Relaxed structures from a DFT study of these cases:
- an O vacancy with added F near the interface of Al2O3 on Al0.25Ga0.75N(0001)
- an O vacancy near the interface of Al2O3 on Al0.25Ga0.75N(0001)

They can include metastable forms and reference structures, such as a clean host or a free molecule. Learned potentials proposed many of the starting structures, and made any amorphous part.

A periodic cell (Al71FGa56H4N75O78, net moment 1 μB), relaxed in r2SCAN:
285
Lattice="11.4785 0 0 -0.4415 11.47 0 -0.3357 -0.4538 23.5157" pbc="T T T"
N 3.489 0.885 0.01
N 5.574 3.178 0.028
N 8.717 2.397 0.145
N 2.525 4.001 0.122
N 10.945 4.796 0.115
N 7.838 5.495 0.058
N 0.798 10.09 0.056
N 0.352 1.682 0.191
N 4.707 6.291 0.198
N 6.914 8.593 0.181
N 6.532 0.162 0.312
N 1.732 7.081 0.273
N 10.035 7.845 0.323
N 3.943 9.327 0.254
N 9.11 10.921 0.329
Al 5.171 1.458 0.725
Ga 2.177 2.178 0.723
Ga 10.471 3.004 0.748
Ga 7.345 3.72 0.688
Ga 4.319 4.464 0.767
Ga 1.216 5.255 0.808
Ga 9.564 6 0.812
Ga 6.535 6.762 0.782
Al 3.481 7.571 0.847
Ga 2.56 10.624 0.761
Ga 10.954 11.339 0.807
Al 8.278 0.719 0.88
Ga 0.351 8.352 0.851
Ga 8.661 9.091 0.902
Al 5.661 9.836 0.861
N 5.166 1.39 2.667
N 2.149 2.165 2.696
N 10.51 2.966 2.699
N 7.392 3.725 2.684
N 4.311 4.488 2.724
N 6.517 6.796 2.736
N 3.392 7.556 2.732
N 5.656 9.889 2.746
N 2.547 10.666 2.719
N 10.943 11.368 2.748
N 8.233 0.68 2.757
N 1.233 5.303 2.756
N 9.604 6.011 2.764
N 0.388 8.304 2.791
N 8.717 9.088 2.817
Al 6.497 0.181 3.34
Al 3.439 0.929 3.335
Ga 5.633 3.189 3.318
Ga 2.542 3.972 3.34
Ga 3.864 9.362 3.348
Ga 0.36 1.696 3.352
Ga 8.73 2.472 3.351
Ga 10.944 4.742 3.378
Ga 7.825 5.499 3.361
Ga 4.747 6.28 3.355
Al 1.677 7.042 3.374
Ga 10.063 7.805 3.383
Ga 6.946 8.576 3.409
Ga 0.803 10.113 3.397
Ga 9.157 10.889 3.393
N 6.518 0.171 5.242
N 3.404 0.89 5.253
N 0.31 1.717 5.312
N 8.783 2.469 5.311
N 5.643 3.205 5.278
N 2.542 3.971 5.294
N 10.926 4.699 5.339
N 7.807 5.54 5.32
N 4.794 6.31 5.318
N 1.661 7.031 5.272
N 10.031 7.835 5.337
N 3.838 9.383 5.301
N 0.824 10.122 5.344
N 9.168 10.831 5.348
N 6.986 8.555 5.365
Ga 8.282 0.675 5.924
Ga 5.174 1.422 5.902
Ga 2.096 2.186 5.941
Al 10.503 2.952 5.944
Ga 7.413 3.723 5.911
Ga 4.316 4.497 5.884
Ga 1.222 5.249 5.947
Ga 9.608 6.02 5.916
Al 6.528 6.801 5.916
Ga 3.423 7.578 5.913
Ga 0.345 8.322 5.936
Al 8.731 9.08 5.933
Ga 5.63 9.863 5.917
Al 2.549 10.628 5.924
Ga 11.386 -0.086 5.958
N 4.269 4.482 7.832
N 6.534 6.801 7.82
N 8.749 9.091 7.838
N 2.569 10.6 7.828
N -0.058 -0.055 7.92
N 8.283 0.698 7.889
N 5.162 1.436 7.859
N 2.059 2.221 7.925
N 10.498 2.897 7.859
N 7.441 3.685 7.871
N 1.256 5.219 7.93
N 9.626 6.004 7.864
N 3.429 7.622 7.872
N 0.346 8.309 7.89
N 5.586 9.869 7.876
Ga 5.63 3.225 8.436
Ga 7.857 5.5 8.444
Ga 4.739 6.285 8.389
Ga 6.962 8.623 8.441
Ga 6.503 0.187 8.51
Ga 3.395 0.916 8.509
Al 0.332 1.685 8.537
Al 8.754 2.436 8.461
Al 2.572 3.96 8.479
Ga 10.915 4.709 8.505
Ga 1.677 7.045 8.508
Ga 10.06 7.784 8.506
Al 3.855 9.375 8.474
Ga 0.807 10.09 8.532
Ga 9.196 10.883 8.497
N 4.757 6.268 10.329
N 8.784 2.454 10.351
N 5.61 3.259 10.381
N 2.662 3.972 10.397
N 7.828 5.514 10.418
N 6.93 8.677 10.426
N 3.858 9.412 10.38
N 9.214 10.875 10.449
N 6.465 0.191 10.485
N 3.371 0.882 10.487
N 0.305 1.679 10.492
N 10.881 4.689 10.489
N 1.7 7.023 10.495
N 10.063 7.749 10.462
N 0.848 10.04 10.504
Ga 6.51 6.834 10.781
Ga 7.411 3.69 10.917
Ga 1.241 5.191 10.894
Ga 5.124 1.504 11.033
Al 10.464 2.922 11.044
Al 4.388 4.546 10.984
Ga 3.492 7.6 10.973
Ga 8.767 9.103 10.996
Al 5.58 9.909 11.019
Ga 8.287 0.675 11.07
Ga 2.086 2.221 11.062
Ga 0.345 8.252 11.144
Al 2.546 10.596 11.11
Ga -0.056 -0.18 11.173
Ga 9.552 6 11.181
H 8.327 0.694 12.605
O 4.784 4.773 12.742
O 1.185 4.989 12.733
F 6.647 7.293 12.721
O 7.352 3.356 12.759
O 3.947 7.47 12.774
O 9.076 8.973 12.829
O 5.321 9.888 12.773
O 4.741 2.023 12.866
O 10.418 2.967 12.876
O 2.58 10.776 12.907
O 1.874 2.417 12.996
O 8.954 6.11 13.027
O -0.244 10.746 12.993
O 0.23 7.882 13.065
Al 5.709 3.384 13.625
Al 8.267 7.665 13.635
Al 8.78 2.834 13.743
Al 0.525 3.558 13.666
Al 3.997 6.009 13.802
Al 0.835 6.373 13.787
Al 5.222 8.35 13.794
Al 10.616 9.229 13.941
Al 4.132 10.789 13.862
Al 3.323 2.191 13.991
Al 1.149 11.172 14.175
O 8.698 1.276 14.636
O -0.374 5.345 14.588
O 2.418 6.197 14.652
O 6.97 8.541 14.704
O 5.572 0.401 14.836
O 4.136 3.585 14.835
Al 9.326 5.673 14.818
O 5.129 6.799 14.883
O 4.195 9.349 14.917
O 3.139 0.68 14.974
O 9.593 7.591 14.998
O 0.457 0.81 15.066
O 6.671 2.91 15.099
O 9.021 3.929 15.061
O 0.747 9.665 15.116
O 9.478 10.192 15.116
Al 10.183 0.447 15.261
O 0.875 3.361 15.403
Al 7.061 1.094 15.452
O 7.512 5.837 15.519
Al 8 9.549 15.836
Al 6.517 7.225 16.023
Al 7.489 4.125 16.193
Al -0.112 4.739 16.326
Al 4.539 0.77 16.372
Al 2.344 6.366 16.426
O 7.262 11.002 16.419
Al 0.562 1.936 16.56
Al 4.347 3.882 16.587
Al 4.007 9.053 16.617
O 2.498 8.112 16.742
O 10.32 1.279 16.784
O 9.737 5.686 16.806
Al 0.975 9.13 16.771
O 0.722 6.159 16.858
Al 9.645 7.469 16.924
O 7.969 8.16 16.955
O 6.17 1.353 17.057
O 3.82 2.279 17.121
O 5.926 4.435 17.234
O 5.301 7.943 17.212
O 3.262 5.132 17.282
O 10.791 8.793 17.291
O 3.959 10.69 17.323
O -0.206 3.412 17.544
O 8.486 3.698 17.669
Al 7.17 0.29 17.949
O 1.522 1.328 17.988
Al 9.616 2.386 17.952
O 1.56 9.82 18.354
Al 9.071 5.243 18.558
O 8.495 1.113 18.653
Al 3.265 2.243 18.808
O 9.715 7.119 18.846
Al 5.065 7.584 18.946
Al 10.275 9.223 18.975
Al 1.522 -0.074 19.104
Al 5.883 4.549 19.066
O 5.905 10.713 19.104
O 2.099 3.602 19.191
Al 2.919 5.227 19.247
O 3.74 8.743 19.23
O 8.675 10.022 19.187
Al 4.09 10.588 19.241
O -0.634 10.932 19.18
Al 0.276 3.377 19.336
O 4.641 5.923 19.298
O 1.681 6.568 19.344
O 3.397 0.537 19.476
O 10.564 2.068 19.48
O 4.778 3.192 19.522
O 10.642 4.852 19.473
Al 1.941 8.373 19.514
Al 9.849 0.4 19.569
O 7.525 5.128 19.569
Al -0.189 6.578 19.687
Al 7.11 9.603 19.727
O 6.497 8.011 19.795
O 0.114 8.43 19.938
O 1.578 -0.343 21.016
O 6.706 1.995 21.204
O 0.542 3.542 21.211
O 3.033 5.043 21.168
O 3.977 10.529 21.188
O 9.285 0.525 21.288
O 2.046 8.591 21.331
O 3.392 2.21 21.425
Al 5.217 2.849 21.423
O 5.784 4.679 21.403
O 10.806 6.288 21.447
O 8.929 3.766 21.462
Al 7.584 5.047 21.516
O 7.233 9.672 21.493
Al 3.173 0.383 21.555
O 8.011 6.844 21.597
O 4.813 7.561 21.58
O 10.014 9.197 21.606
Al 0.469 9.519 21.629
Al 10.584 4.466 21.725
Al 8.322 2.037 21.768
Al 2.23 3.561 21.762
Al 6.617 7.99 21.758
Al 4.459 5.813 21.85
Al 3.662 8.922 21.911
Al 9.62 7.46 22.015
Al 8.742 10.395 22.031
H 0.012 1.204 22.684
H 6.226 -0.309 22.802
H 1.361 6.647 22.767

A periodic cell (Al71FGa56H4N75O78, charge +1), relaxed in r2SCAN:
285
Lattice="11.4785 0 0 -0.4415 11.47 0 -0.3357 -0.4538 23.5157" pbc="T T T"
N 3.494 0.891 0.015
N 5.581 3.183 0.038
N 2.532 4.006 0.125
N 10.951 4.8 0.118
N 7.845 5.499 0.065
N 0.805 10.094 0.061
N 0.359 1.686 0.197
N 8.724 2.402 0.15
N 4.714 6.295 0.204
N 6.921 8.596 0.186
N 6.538 0.166 0.317
N 1.737 7.085 0.279
N 10.042 7.848 0.328
N 3.949 9.331 0.256
N 9.117 10.925 0.333
Al 5.178 1.462 0.726
Ga 2.184 2.183 0.723
Ga 10.477 3.009 0.749
Ga 7.351 3.724 0.687
Ga 4.326 4.468 0.768
Ga 1.222 5.259 0.807
Ga 9.571 6.004 0.812
Ga 6.542 6.766 0.782
Al 3.488 7.576 0.848
Ga 2.567 10.628 0.761
Ga 10.96 11.343 0.807
Al 8.285 0.723 0.881
Ga 0.357 8.356 0.852
Ga 8.667 9.095 0.902
Al 5.667 9.839 0.861
N 5.173 1.394 2.672
N 2.155 2.17 2.699
N 10.517 2.97 2.704
N 7.399 3.728 2.69
N 4.317 4.492 2.73
N 6.524 6.8 2.74
N 3.399 7.56 2.737
N 5.662 9.893 2.75
N 2.553 10.67 2.723
N 8.241 0.684 2.761
N 1.24 5.306 2.76
N 9.612 6.015 2.768
N 0.394 8.308 2.794
N 8.724 9.092 2.82
N 10.95 11.372 2.751
Al 6.504 0.185 3.339
Al 3.445 0.933 3.334
Ga 0.367 1.699 3.35
Ga 5.64 3.193 3.316
Ga 2.548 3.976 3.339
Ga 3.871 9.366 3.346
Ga 8.737 2.476 3.35
Ga 10.951 4.747 3.376
Ga 7.832 5.503 3.358
Ga 4.754 6.285 3.353
Al 1.683 7.046 3.373
Ga 10.07 7.809 3.38
Ga 6.952 8.58 3.407
Ga 0.81 10.116 3.394
Ga 9.164 10.893 3.39
N 6.524 0.176 5.243
N 3.409 0.895 5.254
N 0.316 1.721 5.312
N 8.789 2.473 5.313
N 5.649 3.21 5.279
N 2.546 3.975 5.296
N 10.932 4.703 5.34
N 7.814 5.543 5.32
N 4.8 6.314 5.318
N 1.668 7.035 5.275
N 10.037 7.838 5.336
N 3.844 9.387 5.303
N 0.83 10.125 5.344
N 9.175 10.836 5.348
N 6.992 8.56 5.365
Ga 8.288 0.678 5.92
Ga 5.179 1.426 5.898
Ga 2.102 2.189 5.938
Al 10.509 2.956 5.942
Ga 7.42 3.727 5.907
Ga 4.323 4.501 5.879
Ga 1.227 5.253 5.944
Ga 9.614 6.024 5.91
Al 6.535 6.805 5.912
Ga 3.43 7.582 5.908
Ga 0.351 8.326 5.931
Al 8.738 9.084 5.929
Ga 5.637 9.867 5.913
Al 2.555 10.632 5.921
Ga -0.085 -0.083 5.953
N 4.276 4.487 7.827
N 6.541 6.804 7.817
N 8.756 9.094 7.836
N 2.574 10.604 7.826
N -0.052 -0.053 7.916
N 8.29 0.701 7.886
N 5.168 1.439 7.854
N 2.065 2.224 7.921
N 10.506 2.902 7.859
N 7.447 3.689 7.867
N 1.261 5.223 7.929
N 9.631 6.008 7.86
N 3.436 7.624 7.868
N 0.353 8.312 7.886
N 5.593 9.872 7.873
Ga 5.636 3.228 8.43
Ga 7.862 5.503 8.438
Ga 4.746 6.289 8.383
Ga 6.968 8.627 8.436
Ga 6.509 0.191 8.504
Ga 3.402 0.92 8.504
Al 0.34 1.686 8.533
Al 8.76 2.441 8.457
Al 2.579 3.963 8.473
Ga 10.919 4.715 8.5
Ga 1.684 7.051 8.501
Ga 10.067 7.788 8.499
Al 3.861 9.378 8.469
Ga 0.813 10.093 8.526
Ga 9.203 10.886 8.492
N 8.789 2.458 10.345
N 4.764 6.271 10.321
N 5.615 3.263 10.371
N 2.665 3.977 10.389
N 7.832 5.518 10.409
N 6.938 8.678 10.419
N 3.863 9.414 10.373
N 9.219 10.879 10.442
N 6.468 0.195 10.477
N 3.375 0.888 10.48
N 0.313 1.68 10.487
N 10.886 4.696 10.482
N 1.707 7.028 10.485
N 10.07 7.751 10.453
N 0.853 10.043 10.496
Ga 6.515 6.836 10.778
Ga 7.415 3.693 10.911
Ga 1.248 5.198 10.888
Ga 5.129 1.51 11.026
Al 10.47 2.926 11.041
Al 4.393 4.548 10.978
Ga 3.501 7.604 10.967
Ga 8.774 9.106 10.992
Al 5.586 9.911 11.016
Ga 8.29 0.679 11.067
Ga 2.092 2.226 11.061
Ga 0.351 8.256 11.137
Al 2.552 10.6 11.103
Ga -0.052 -0.178 11.169
Ga 9.557 6.005 11.171
H 8.327 0.681 12.602
O 7.356 3.358 12.748
O 4.789 4.776 12.732
O 1.196 4.999 12.721
F 6.66 7.284 12.707
O 3.958 7.472 12.763
O 9.084 8.968 12.817
O 5.325 9.891 12.766
O 4.742 2.028 12.852
O 10.422 2.974 12.867
O 2.586 10.776 12.897
O 1.879 2.427 12.985
O 8.976 6.11 13.009
O 0.242 7.88 13.045
O -0.237 10.746 12.98
Al 5.714 3.385 13.62
Al 8.278 7.661 13.63
Al 8.782 2.836 13.739
Al 0.525 3.574 13.666
Al 4.008 6.012 13.795
Al 0.847 6.378 13.785
Al 5.23 8.355 13.793
Al 10.622 9.227 13.94
Al 4.135 10.793 13.861
Al 3.325 2.194 13.986
Al 1.153 11.171 14.172
O 8.705 1.275 14.625
O -0.36 5.333 14.571
O 2.431 6.202 14.641
O 6.98 8.541 14.69
O 5.576 0.41 14.828
O 4.145 3.588 14.825
Al 9.341 5.672 14.811
O 5.139 6.802 14.874
O 4.203 9.353 14.913
O 3.144 0.68 14.962
O 9.613 7.591 14.982
O 0.463 0.808 15.06
O 6.684 2.914 15.087
O 9.031 3.93 15.053
O 0.749 9.659 15.105
O 9.483 10.194 15.104
Al 10.188 0.449 15.259
Al 7.069 1.095 15.447
O 0.889 3.361 15.397
O 7.524 5.842 15.496
Al 8.005 9.552 15.829
Al 6.528 7.226 16.016
Al 7.499 4.13 16.183
Al -0.099 4.743 16.322
Al 4.548 0.775 16.37
Al 2.356 6.374 16.417
O 7.268 11.004 16.413
Al 0.57 1.939 16.556
Al 4.352 3.888 16.58
Al 4.017 9.059 16.616
O 2.509 8.119 16.733
O 10.327 1.288 16.777
O 9.747 5.687 16.791
O 0.727 6.178 16.827
Al 0.982 9.129 16.766
Al 9.658 7.469 16.919
O 7.98 8.158 16.939
O 6.18 1.358 17.05
O 3.827 2.284 17.112
O 5.934 4.446 17.22
O 5.312 7.945 17.206
O 3.266 5.136 17.274
O 10.796 8.8 17.285
O 3.967 10.697 17.32
O -0.193 3.419 17.541
O 8.494 3.704 17.662
Al 7.178 0.294 17.945
Al 9.623 2.391 17.949
O 1.533 1.331 17.983
O 1.564 9.821 18.349
O 8.503 1.116 18.649
Al 9.079 5.246 18.555
Al 3.27 2.246 18.8
O 9.723 7.115 18.835
Al 5.073 7.588 18.942
Al 10.285 9.234 18.968
Al 1.531 -0.07 19.101
Al 5.89 4.554 19.054
O 5.912 10.718 19.102
O 2.108 3.605 19.193
Al 2.925 5.233 19.246
O 3.746 8.747 19.227
O 8.683 10.025 19.191
Al 4.098 10.592 19.24
O -0.626 10.941 19.177
Al 0.284 3.382 19.336
O 4.647 5.927 19.293
O 1.683 6.572 19.335
O 3.403 0.542 19.476
O 10.57 2.075 19.477
O 4.787 3.197 19.516
O 10.648 4.855 19.476
Al 1.945 8.377 19.511
Al 9.856 0.407 19.57
O 7.53 5.129 19.567
Al -0.186 6.583 19.688
Al 7.117 9.61 19.73
O 6.502 8.017 19.797
O 0.116 8.434 19.937
O 1.585 -0.339 21.017
O 6.712 1.998 21.211
O 0.549 3.544 21.214
O 3.039 5.05 21.17
O 3.983 10.533 21.191
O 9.294 0.531 21.291
O 2.05 8.592 21.331
O 3.403 2.216 21.43
Al 5.224 2.856 21.416
O 5.789 4.683 21.41
O 10.812 6.292 21.45
O 8.934 3.771 21.467
Al 7.588 5.05 21.512
O 7.24 9.677 21.497
Al 3.18 0.388 21.554
O 8.017 6.846 21.6
O 4.819 7.564 21.585
O 10.023 9.201 21.615
Al 0.475 9.524 21.628
Al 10.591 4.469 21.723
Al 8.329 2.042 21.77
Al 2.238 3.566 21.761
Al 6.623 7.994 21.757
Al 4.465 5.817 21.853
Al 3.666 8.925 21.91
Al 9.626 7.464 22.017
Al 8.75 10.399 22.032
H 0.018 1.208 22.691
H 6.232 -0.306 22.806
H 1.367 6.651 22.773

A periodic cell (Al71FGa56H4N75O78, charge +1), relaxed in HSE06:
285
Lattice="11.4785 0 0 -0.4415 11.47 0 -0.3357 -0.4538 23.5157" pbc="T T T"
N 3.485 0.887 0.018
N 5.571 3.181 0.047
N 2.523 4.001 0.125
N 10.944 4.795 0.124
N 7.835 5.496 0.074
N 0.797 10.091 0.068
N 0.351 1.683 0.208
N 8.717 2.399 0.16
N 4.704 6.292 0.21
N 6.912 8.593 0.191
N 6.528 0.163 0.325
N 1.728 7.082 0.287
N 10.033 7.845 0.331
N 3.938 9.328 0.258
N 9.11 10.922 0.335
Al 5.168 1.459 0.73
Ga 2.177 2.18 0.727
Ga 7.342 3.719 0.692
Ga 10.47 3.005 0.756
Ga 4.314 4.465 0.772
Ga 1.216 5.255 0.81
Ga 9.563 6 0.813
Ga 6.532 6.764 0.785
Ga 2.559 10.626 0.764
Ga 10.951 11.34 0.813
Al 8.276 0.718 0.887
Al 3.479 7.573 0.854
Ga 0.348 8.353 0.856
Ga 8.658 9.094 0.903
Al 5.657 9.835 0.866
N 5.163 1.392 2.677
N 2.146 2.168 2.704
N 10.508 2.968 2.71
N 7.39 3.725 2.694
N 4.308 4.49 2.733
N 6.514 6.797 2.744
N 3.391 7.559 2.743
N 2.544 10.667 2.726
N 8.233 0.68 2.766
N 1.231 5.301 2.763
N 9.602 6.012 2.77
N 0.384 8.306 2.799
N 8.715 9.088 2.822
N 5.652 9.888 2.754
N 10.941 11.369 2.757
Al 6.494 0.181 3.339
Al 3.435 0.93 3.337
Ga 5.63 3.191 3.318
Ga 2.541 3.974 3.343
Ga 3.86 9.366 3.349
Ga 0.358 1.696 3.353
Ga 8.728 2.473 3.352
Ga 10.942 4.745 3.379
Ga 7.823 5.501 3.36
Ga 4.745 6.282 3.356
Al 1.673 7.043 3.376
Ga 10.06 7.805 3.383
Ga 6.944 8.576 3.409
Ga 0.802 10.114 3.398
Ga 9.155 10.887 3.394
N 6.515 0.173 5.244
N 3.399 0.894 5.258
N 0.307 1.718 5.314
N 8.778 2.471 5.316
N 5.639 3.208 5.281
N 2.537 3.972 5.299
N 10.923 4.702 5.342
N 7.805 5.54 5.321
N 4.79 6.311 5.321
N 1.659 7.032 5.278
N 10.029 7.835 5.339
N 3.835 9.385 5.305
N 0.82 10.123 5.347
N 6.982 8.558 5.367
N 9.166 10.834 5.351
Ga 8.28 0.676 5.921
Ga 5.17 1.423 5.897
Ga 2.091 2.188 5.939
Al 10.5 2.954 5.942
Ga 7.41 3.725 5.907
Ga 4.313 4.498 5.881
Ga 1.218 5.249 5.946
Ga 9.604 6.022 5.913
Al 6.526 6.802 5.914
Ga 3.421 7.581 5.909
Ga 0.342 8.324 5.932
Al 8.729 9.082 5.931
Ga 5.627 9.866 5.912
Al 2.546 10.629 5.922
Ga 11.384 -0.084 5.956
N 4.266 4.485 7.829
N 6.531 6.802 7.82
N 8.746 9.093 7.838
N 2.565 10.603 7.827
N -0.06 -0.055 7.919
N 8.28 0.699 7.886
N 5.158 1.437 7.855
N 2.056 2.223 7.922
N 10.498 2.901 7.858
N 7.435 3.689 7.867
N 1.251 5.222 7.929
N 9.622 6.006 7.861
N 3.427 7.621 7.87
N 0.345 8.311 7.887
N 5.585 9.872 7.872
Ga 5.624 3.226 8.43
Ga 7.854 5.5 8.437
Ga 4.737 6.286 8.384
Ga 6.958 8.626 8.433
Ga 6.499 0.189 8.504
Ga 3.392 0.918 8.503
Al 0.329 1.685 8.534
Al 8.75 2.441 8.452
Al 2.568 3.962 8.473
Ga 10.91 4.712 8.499
Ga 1.675 7.049 8.501
Ga 10.058 7.786 8.498
Al 3.853 9.377 8.466
Ga 0.805 10.091 8.526
Ga 9.194 10.886 8.491
N 8.779 2.463 10.338
N 4.757 6.268 10.322
N 5.604 3.262 10.371
N 2.653 3.976 10.389
N 7.822 5.518 10.407
N 6.929 8.678 10.415
N 3.854 9.413 10.369
N 9.211 10.878 10.443
N 6.461 0.195 10.476
N 3.365 0.888 10.478
N 0.303 1.679 10.489
N 10.876 4.697 10.479
N 1.699 7.026 10.485
N 10.061 7.751 10.452
N 0.844 10.039 10.495
Ga 6.507 6.838 10.775
Ga 7.404 3.694 10.91
Ga 1.237 5.196 10.889
Ga 5.119 1.507 11.023
Al 10.46 2.927 11.037
Al 4.383 4.545 10.979
Ga 3.494 7.602 10.961
Ga 8.765 9.105 10.991
Al 5.575 9.912 11.013
Ga 8.284 0.685 11.056
Ga 2.083 2.225 11.061
Ga 0.343 8.252 11.137
Al 2.544 10.6 11.1
Ga -0.059 -0.181 11.167
Ga 9.546 6.005 11.168
H 8.335 0.72 12.596
O 7.341 3.357 12.745
O 4.767 4.766 12.74
O 1.175 4.995 12.721
F 6.662 7.292 12.7
O 4.737 2.017 12.848
O 3.959 7.478 12.756
O 9.084 8.965 12.815
O 5.309 9.898 12.764
O 10.409 2.974 12.863
O 2.575 10.774 12.893
O 1.877 2.428 12.986
O 8.97 6.114 13.009
O 0.237 7.874 13.045
O -0.239 10.742 12.98
Al 5.702 3.372 13.624
Al 8.277 7.661 13.63
Al 8.764 2.832 13.739
Al 0.511 3.568 13.664
Al 4.008 6.026 13.786
Al 0.837 6.37 13.788
Al 5.224 8.366 13.79
Al 10.62 9.226 13.936
Al 4.118 10.798 13.865
Al 3.324 2.176 13.982
Al 1.145 11.159 14.174
O 8.704 1.27 14.624
O -0.372 5.333 14.571
O 2.431 6.196 14.632
O 6.979 8.543 14.686
O 5.573 0.407 14.829
O 4.151 3.55 14.835
Al 9.331 5.671 14.812
O 5.138 6.813 14.865
O 4.198 9.356 14.914
O 3.147 0.66 14.952
O 9.019 3.932 15.046
O 9.599 7.588 14.985
O 0.464 0.796 15.07
O 6.69 2.905 15.083
O 0.738 9.647 15.106
O 9.484 10.193 15.1
Al 10.187 0.446 15.259
Al 7.069 1.087 15.444
O 0.859 3.352 15.395
O 7.515 5.841 15.509
Al 8.011 9.545 15.82
Al 6.525 7.233 16.01
Al 7.497 4.126 16.184
Al -0.111 4.737 16.319
Al 4.554 0.763 16.372
Al 2.355 6.36 16.411
O 7.273 10.997 16.405
Al 0.561 1.935 16.562
Al 4.351 3.866 16.587
Al 4.01 9.051 16.615
O 2.503 8.108 16.727
O 10.323 1.289 16.774
O 9.742 5.679 16.79
O 0.726 6.168 16.812
Al 0.972 9.109 16.764
Al 9.645 7.459 16.922
O 7.973 8.159 16.936
O 6.184 1.342 17.045
O 3.826 2.264 17.123
O 5.929 4.424 17.226
O 5.304 7.938 17.206
O 3.262 5.12 17.27
O 10.786 8.786 17.289
O 3.964 10.687 17.323
O -0.196 3.417 17.547
O 8.493 3.7 17.662
Al 7.18 0.277 17.937
Al 9.62 2.386 17.95
O 1.523 1.331 17.994
O 1.549 9.808 18.347
O 8.503 1.103 18.642
Al 9.075 5.236 18.56
Al 3.261 2.238 18.808
O 9.712 7.094 18.832
Al 5.063 7.585 18.942
Al 10.285 9.236 18.968
Al 1.526 -0.08 19.101
Al 5.882 4.547 19.057
O 5.91 10.709 19.099
O 2.103 3.599 19.204
Al 2.92 5.225 19.248
O 3.734 8.741 19.228
O 8.682 10.016 19.206
Al 4.092 10.583 19.24
O -0.633 10.94 19.181
Al 0.276 3.375 19.339
O 4.64 5.923 19.289
O 1.671 6.565 19.335
O 3.393 0.531 19.477
O 10.559 2.072 19.479
O 4.777 3.196 19.524
O 10.64 4.846 19.483
Al 1.932 8.37 19.514
Al 9.849 0.405 19.576
O 7.522 5.115 19.573
Al -0.199 6.574 19.69
Al 7.112 9.605 19.737
O 6.485 8.019 19.805
O 0.102 8.425 19.94
O 1.579 -0.349 21.018
O 6.704 2.008 21.224
O 0.542 3.542 21.217
O 3.035 5.045 21.172
O 3.973 10.525 21.19
O 9.28 0.528 21.294
O 2.038 8.587 21.331
O 3.396 2.207 21.432
Al 5.214 2.857 21.425
O 5.779 4.683 21.419
O 8.926 3.767 21.48
Al 7.579 5.043 21.518
O 10.794 6.286 21.451
O 7.235 9.669 21.503
Al 3.173 0.378 21.554
O 8.004 6.842 21.607
O 4.808 7.559 21.593
O 10.019 9.197 21.626
Al 0.468 9.52 21.634
Al 10.582 4.465 21.727
Al 8.318 2.04 21.781
Al 2.232 3.561 21.758
Al 6.612 7.99 21.762
Al 4.456 5.814 21.86
Al 3.654 8.919 21.911
Al 9.614 7.46 22.021
Al 8.743 10.395 22.033
H 0.008 1.206 22.704
H 6.223 -0.312 22.817
H 1.363 6.651 22.784
